Relaxed structures from a DFT study of the reaction In(CH3)3(g) → In(CH3)2* + CH3* (dissociative adsorption; In(CH3)2 goes to the N atom and CH3 to the Al atom) at two top atoms that surface each other across a trough (bare Al and bare N) on clean AlN(10-10)

They can include metastable forms and reference structures, such as a clean host or a free molecule. Learned potentials proposed many of the starting structures, and made any amorphous part.

A slab (Al48C3H25InN48), relaxed in r2SCAN+rVV10 with the first 48 atoms held:
125
Lattice="12.4152 0 0 0 9.9456 0 0 0 25" pbc="T T F"
H 0 4.48 6
H 3.104 4.48 6
H 6.208 4.48 6
H 9.311 4.48 6
H 0 9.453 6
H 3.104 9.453 6
H 6.208 9.453 6
H 9.311 9.453 6
H 0 2.213 6.542
H 3.104 2.213 6.542
H 6.208 2.213 6.542
H 9.311 2.213 6.542
H 0 7.186 6.542
H 3.104 7.186 6.542
H 6.208 7.186 6.542
H 9.311 7.186 6.542
Al 0 0 7.501
Al 3.104 0 7.501
Al 6.208 0 7.501
Al 9.311 0 7.501
N 0 1.898 7.501
N 3.104 1.898 7.501
N 6.208 1.898 7.501
N 9.311 1.898 7.501
Al 0 4.973 7.501
Al 3.104 4.973 7.501
Al 6.208 4.973 7.501
Al 9.311 4.973 7.501
N 0 6.871 7.501
N 3.104 6.871 7.501
N 6.208 6.871 7.501
N 9.311 6.871 7.501
Al 1.552 2.486 8.397
Al 4.656 2.486 8.397
Al 7.76 2.486 8.397
Al 10.863 2.486 8.397
N 1.552 4.385 8.397
N 4.656 4.385 8.397
N 7.76 4.385 8.397
N 10.863 4.385 8.397
Al 1.552 7.459 8.397
Al 4.656 7.459 8.397
Al 7.76 7.459 8.397
Al 10.863 7.459 8.397
N 1.552 9.357 8.397
N 4.656 9.357 8.397
N 7.76 9.357 8.397
N 10.863 9.357 8.397
N 1.565 1.88 10.189
N 4.654 1.876 10.175
N 7.753 1.877 10.183
N 10.872 1.875 10.19
Al 1.55 4.928 10.191
Al 4.662 4.93 10.193
Al 7.758 4.934 10.196
Al 10.861 4.932 10.196
N 1.543 6.845 10.17
N 4.662 6.845 10.167
N 7.759 6.852 10.177
N 10.859 6.85 10.176
Al 1.546 9.927 10.179
Al 4.67 9.927 10.179
Al 7.749 9.917 10.213
Al 10.862 9.914 10.207
Al 3.107 7.434 11.009
Al 6.207 7.455 11.043
Al 9.306 7.456 11.046
Al 12.409 7.453 11.032
N 3.106 9.326 11.041
Al 0.017 2.478 11.067
Al 3.13 2.494 11.094
Al 6.188 2.481 11.086
Al 9.306 2.478 11.056
N 3.102 4.37 11.064
N 6.212 4.37 11.076
N 9.313 4.365 11.086
N 12.413 4.362 11.085
N 0.016 9.341 11.113
N 6.184 9.34 11.125
N 9.309 9.341 11.106
N 3.102 6.816 12.821
Al 3.113 9.936 12.801
N 0.029 1.851 12.926
N 3.131 1.866 12.913
N 6.192 1.863 12.88
N 9.313 1.853 12.901
Al 0.001 4.916 12.946
Al 3.121 4.903 12.922
Al 6.195 4.917 12.944
N 6.21 6.841 12.868
N 9.306 6.829 12.88
N 12.399 6.826 12.862
Al 9.305 4.922 12.957
Al 0.006 9.903 12.98
Al 6.184 9.933 13.007
Al 9.303 9.902 12.986
Al 7.736 2.592 13.533
Al 10.869 2.596 13.534
Al 1.557 7.489 13.471
Al 4.64 7.488 13.523
Al 7.754 7.565 13.526
Al 10.854 7.561 13.522
Al 1.59 2.607 13.604
N 7.756 4.348 13.717
N 10.865 4.348 13.723
N 1.558 4.375 13.712
N 4.651 4.397 13.699
N 1.615 9.262 13.739
N 4.561 9.279 13.797
N 7.74 9.313 13.755
N 10.875 9.31 13.752
Al 4.706 2.585 13.888
In 3 9.586 15.559
H 2.402 2.379 15.682
H 0.918 1.331 15.814
C 5.138 2.046 15.763
H 6.105 2.55 15.934
H 3.358 6.837 15.937
H 5.332 0.988 15.985
C 1.962 1.472 16.119
H 4.49 2.448 16.546
C 3.345 7.712 16.599
H 4.313 7.757 17.101
H 1.957 1.677 17.191
H 2.579 7.528 17.353

A slab (Al48C3H25InN48), relaxed in r2SCAN+rVV10 with the first 48 atoms held:
125
Lattice="12.4152 0 0 0 9.9456 0 0 0 25" pbc="T T F"
H 0 4.48 6
H 3.104 4.48 6
H 6.208 4.48 6
H 9.311 4.48 6
H 0 9.453 6
H 3.104 9.453 6
H 6.208 9.453 6
H 9.311 9.453 6
H 0 2.213 6.542
H 3.104 2.213 6.542
H 6.208 2.213 6.542
H 9.311 2.213 6.542
H 0 7.186 6.542
H 3.104 7.186 6.542
H 6.208 7.186 6.542
H 9.311 7.186 6.542
Al 0 0 7.501
Al 3.104 0 7.501
Al 6.208 0 7.501
Al 9.311 0 7.501
N 0 1.898 7.501
N 3.104 1.898 7.501
N 6.208 1.898 7.501
N 9.311 1.898 7.501
Al 0 4.973 7.501
Al 3.104 4.973 7.501
Al 6.208 4.973 7.501
Al 9.311 4.973 7.501
N 0 6.871 7.501
N 3.104 6.871 7.501
N 6.208 6.871 7.501
N 9.311 6.871 7.501
Al 1.552 2.486 8.397
Al 4.656 2.486 8.397
Al 7.76 2.486 8.397
Al 10.863 2.486 8.397
N 1.552 4.385 8.397
N 4.656 4.385 8.397
N 7.76 4.385 8.397
N 10.863 4.385 8.397
Al 1.552 7.459 8.397
Al 4.656 7.459 8.397
Al 7.76 7.459 8.397
Al 10.863 7.459 8.397
N 1.552 9.357 8.397
N 4.656 9.357 8.397
N 7.76 9.357 8.397
N 10.863 9.357 8.397
N 1.57 1.878 10.19
N 4.654 1.878 10.176
N 7.755 1.877 10.18
N 10.874 1.876 10.187
Al 1.551 4.927 10.195
Al 4.656 4.932 10.194
Al 7.76 4.935 10.195
Al 10.864 4.932 10.197
N 1.546 6.845 10.172
N 4.657 6.846 10.171
N 10.859 6.848 10.176
N 7.759 6.851 10.177
Al 1.547 9.922 10.185
Al 4.661 9.927 10.183
Al 7.753 9.917 10.204
Al 10.861 9.915 10.201
Al 9.313 2.479 11.047
Al 3.101 7.439 11.022
Al 6.206 7.451 11.036
Al 9.31 7.455 11.043
Al 12.41 7.452 11.037
Al 0.022 2.477 11.071
Al 3.126 2.489 11.102
Al 6.192 2.488 11.068
N -0.001 4.361 11.085
N 3.104 4.37 11.075
N 6.21 4.375 11.078
N 9.312 4.365 11.087
N 0.004 9.339 11.092
N 3.11 9.329 11.062
N 6.188 9.336 11.112
N 9.305 9.34 11.099
N 3.102 6.823 12.848
N 0.03 1.851 12.913
N 3.145 1.863 12.928
N 6.207 1.864 12.865
N 9.32 1.852 12.889
Al 3.112 4.903 12.938
Al 6.193 4.923 12.943
N 6.205 6.846 12.871
N 9.305 6.828 12.878
N 12.402 6.817 12.864
Al 3.068 9.921 12.854
Al 0.008 4.911 12.952
Al 9.309 4.923 12.957
Al 0.001 9.895 12.961
Al 6.211 9.934 12.96
Al 9.307 9.901 12.975
Al 7.755 2.597 13.509
Al 10.878 2.592 13.527
Al 1.546 7.523 13.492
Al 4.641 7.515 13.513
Al 7.757 7.569 13.52
Al 10.86 7.558 13.519
Al 1.588 2.58 13.658
N 7.752 4.35 13.72
N 10.864 4.343 13.725
N 1.558 4.357 13.72
N 4.653 4.383 13.712
N 1.575 9.274 13.71
N 10.866 9.307 13.738
Al 4.716 2.579 13.813
N 4.599 9.31 13.789
N 7.742 9.318 13.752
H 1.35 1.129 15.193
H 5.97 3.034 15.566
In 3.836 0.205 15.722
C 5.412 2.097 15.741
H 2.396 2.597 15.704
H 6.188 1.337 15.906
C 2.093 1.554 15.883
H 4.94 2.316 16.706
H 1.606 1.559 16.86
H 5.697 8.699 17.036
H 4.154 7.833 17.156
C 4.628 8.815 17.22
H 4.48 9.199 18.229

A slab (Al48C3H25InN48), relaxed in r2SCAN+rVV10 with the first 48 atoms held:
125
Lattice="12.4152 0 0 0 9.9456 0 0 0 25" pbc="T T F"
H 0 4.48 6
H 3.104 4.48 6
H 6.208 4.48 6
H 9.311 4.48 6
H 0 9.453 6
H 3.104 9.453 6
H 6.208 9.453 6
H 9.311 9.453 6
H 0 2.213 6.542
H 3.104 2.213 6.542
H 6.208 2.213 6.542
H 9.311 2.213 6.542
H 0 7.186 6.542
H 3.104 7.186 6.542
H 6.208 7.186 6.542
H 9.311 7.186 6.542
Al 0 0 7.501
Al 3.104 0 7.501
Al 6.208 0 7.501
Al 9.311 0 7.501
N 0 1.898 7.501
N 3.104 1.898 7.501
N 6.208 1.898 7.501
N 9.311 1.898 7.501
Al 0 4.973 7.501
Al 3.104 4.973 7.501
Al 6.208 4.973 7.501
Al 9.311 4.973 7.501
N 0 6.871 7.501
N 3.104 6.871 7.501
N 6.208 6.871 7.501
N 9.311 6.871 7.501
Al 1.552 2.486 8.397
Al 4.656 2.486 8.397
Al 7.76 2.486 8.397
Al 10.863 2.486 8.397
N 1.552 4.385 8.397
N 4.656 4.385 8.397
N 7.76 4.385 8.397
N 10.863 4.385 8.397
Al 1.552 7.459 8.397
Al 4.656 7.459 8.397
Al 7.76 7.459 8.397
Al 10.863 7.459 8.397
N 1.552 9.357 8.397
N 4.656 9.357 8.397
N 7.76 9.357 8.397
N 10.863 9.357 8.397
N 1.56 1.877 10.185
N 4.656 1.873 10.175
N 7.751 1.877 10.185
N 10.863 1.876 10.177
Al 1.551 4.935 10.196
Al 4.656 4.935 10.196
Al 7.76 4.935 10.196
Al 10.863 4.94 10.198
N 1.548 6.847 10.174
N 4.656 6.848 10.178
N 7.764 6.847 10.174
N 10.863 6.85 10.184
Al 1.552 9.914 10.196
Al 4.656 9.916 10.187
Al 7.759 9.914 10.196
Al 10.863 9.91 10.195
Al 0.002 2.484 11.044
Al 9.31 2.484 11.044
Al 3.096 7.449 11.037
Al 6.216 7.449 11.037
Al 3.12 2.483 11.066
Al 6.192 2.483 11.066
N 0 4.369 11.089
N 3.103 4.365 11.082
N 6.208 4.365 11.082
N 9.312 4.369 11.089
Al 0.002 7.453 11.055
Al 9.31 7.453 11.054
N 0.001 9.338 11.085
N 3.113 9.336 11.087
N 6.198 9.336 11.087
N 9.31 9.338 11.085
N 3.131 1.856 12.899
N 6.18 1.856 12.899
N 9.313 1.852 12.875
N 12.413 1.852 12.875
Al 3.102 4.914 12.948
Al 6.209 4.914 12.948
N 0.006 6.829 12.897
N 3.083 6.82 12.861
N 6.229 6.82 12.861
N 9.306 6.829 12.897
Al 3.095 9.903 12.93
Al 6.216 9.903 12.93
Al 0.002 4.925 12.965
Al 9.309 4.925 12.965
Al -0.001 9.899 12.952
Al 9.312 9.899 12.952
Al 1.556 2.583 13.513
Al 7.755 2.583 13.513
Al 10.863 2.594 13.522
Al 4.656 7.472 13.491
Al 10.863 7.565 13.535
Al 1.556 7.57 13.561
Al 7.756 7.569 13.56
Al 4.656 2.602 13.698
N 1.554 4.33 13.723
N 7.758 4.33 13.723
N 10.863 4.342 13.728
N 4.656 4.38 13.724
N 1.558 9.329 13.712
N 4.656 9.251 13.739
N 7.753 9.329 13.713
N 10.863 9.316 13.726
H 3.724 1.683 15.403
H 5.58 1.683 15.4
H 2.832 7.139 15.906
H 6.477 7.139 15.921
C 4.653 1.513 15.965
In 4.655 9.232 16.035
H 1.944 8.634 16.314
H 7.366 8.639 16.312
C 2.849 8.061 16.51
C 6.462 8.067 16.516
H 4.655 2.178 16.826
H 2.857 7.725 17.549
H 6.457 7.741 17.558
